Relaxed crystal structures

ScMo2N3 (P63/mmc), relaxed in r2SCAN:
{"group": "P6_3/mmc", "cell": {"a": 2.985, "c": 16.044}, "sites": [["Sc", "2a", 0, 0, 0], ["Mo", "4f", "2/3", "1/3", 0.1645], ["N", "4f", "1/3", "2/3", 0.0843], ["N", "2c", "1/3", "2/3", 0.25]]}

ScRe2C2 (P-3m1), relaxed in r2SCAN:
{"group": "P-3m1", "cell": {"a": 2.958, "c": 7.58}, "sites": [["Sc", "1a", 0, 0, 0], ["C", "2d", "1/3", "2/3", 0.194], ["Re", "2d", "2/3", "1/3", 0.3552]]}

ScOs2BC2 (P63/mmc), relaxed in r2SCAN:
{"group": "P6_3/mmc", "cell": {"a": 3.05, "c": 15.921}, "sites": [["Sc", "2a", 0, 0, 0], ["Os", "4f", "2/3", "1/3", 0.1629], ["C", "4f", "1/3", "2/3", 0.0911], ["B", "2c", "1/3", "2/3", 0.25]]}

ScRe2Os2B3C2 (P63/mmc), relaxed in r2SCAN:
{"group": "P6_3/mmc", "cell": {"a": 2.953, "c": 27.86}, "sites": [["Sc", "2a", 0, 0, 0], ["C", "4f", "1/3", "2/3", 0.0524], ["Re", "4f", "2/3", "1/3", 0.097], ["B", "4f", "1/3", "2/3", 0.1509], ["Os", "4f", "2/3", "1/3", 0.1994], ["B", "2c", "1/3", "2/3", 0.25]]}

ScW2Re2C4 (P-3m1), relaxed in r2SCAN:
{"group": "P-3m1", "cell": {"a": 2.941, "c": 13.246}, "sites": [["Sc", "1a", 0, 0, 0], ["C", "2d", "1/3", "2/3", 0.1106], ["W", "2d", "2/3", "1/3", 0.2061], ["C", "2d", "1/3", "2/3", 0.3202], ["Re", "2d", "2/3", "1/3", 0.4183]]}

ScMo2Re2C4 (P-3m1), relaxed in r2SCAN:
{"group": "P-3m1", "cell": {"a": 2.939, "c": 13.235}, "sites": [["Sc", "1a", 0, 0, 0], ["C", "2d", "1/3", "2/3", 0.111], ["Mo", "2d", "2/3", "1/3", 0.206], ["C", "2d", "1/3", "2/3", 0.3209], ["Re", "2d", "2/3", "1/3", 0.4181]]}

ScV2Re3C4 (P63/mmc), relaxed in r2SCAN:
{"group": "P6_3/mmc", "cell": {"a": 2.916, "c": 29.731}, "sites": [["Sc", "2a", 0, 0, 0], ["C", "4f", "1/3", "2/3", 0.0505], ["V", "4f", "2/3", "1/3", 0.0861], ["C", "4e", 0, 0, 0.1347], ["Re", "4f", "2/3", "1/3", 0.1772], ["Re", "2b", 0, 0, 0.25]]}

ScWRe2C3 (P3m1), relaxed in r2SCAN:
{"group": "P3m1", "cell": {"a": 2.944, "c": 10.458}, "sites": [["Sc", "1a", 0, 0, 0], ["C", "1b", "1/3", "2/3", 0.1448], ["Re", "1c", "2/3", "1/3", 0.2644], ["C", "1b", "1/3", "2/3", 0.4009], ["W", "1c", "2/3", "1/3", 0.5311], ["Re", "1b", "1/3", "2/3", 0.7478], ["C", "1c", "2/3", "1/3", 0.8634]]}

ScW2Re2C4 (P3m1), relaxed in r2SCAN:
{"group": "P3m1", "cell": {"a": 2.937, "c": 13.271}, "sites": [["Sc", "1a", 0, 0, 0], ["C", "1b", "1/3", "2/3", 0.1085], ["W", "1c", "2/3", "1/3", 0.2041], ["C", "1b", "1/3", "2/3", 0.3164], ["W", "1c", "2/3", "1/3", 0.4187], ["C", "1b", "1/3", "2/3", 0.5307], ["Re", "1c", "2/3", "1/3", 0.6303], ["Re", "1b", "1/3", "2/3", 0.7947], ["C", "1c", "2/3", "1/3", 0.8867]]}

ScW2Re2C4 (P63mc), relaxed in r2SCAN:
{"group": "P6_3mc", "cell": {"a": 2.946, "c": 26.468}, "sites": [["Sc", "2b", "1/3", "2/3", 0], ["C", "2b", "2/3", "1/3", 0.0545], ["W", "2a", 0, 0, 0.1022], ["C", "2b", "1/3", "2/3", 0.1582], ["W", "2a", 0, 0, 0.2098], ["C", "2b", "1/3", "2/3", 0.2652], ["Re", "2a", 0, 0, 0.3157], ["Re", "2b", "1/3", "2/3", 0.3978], ["C", "2a", 0, 0, 0.4438]]}
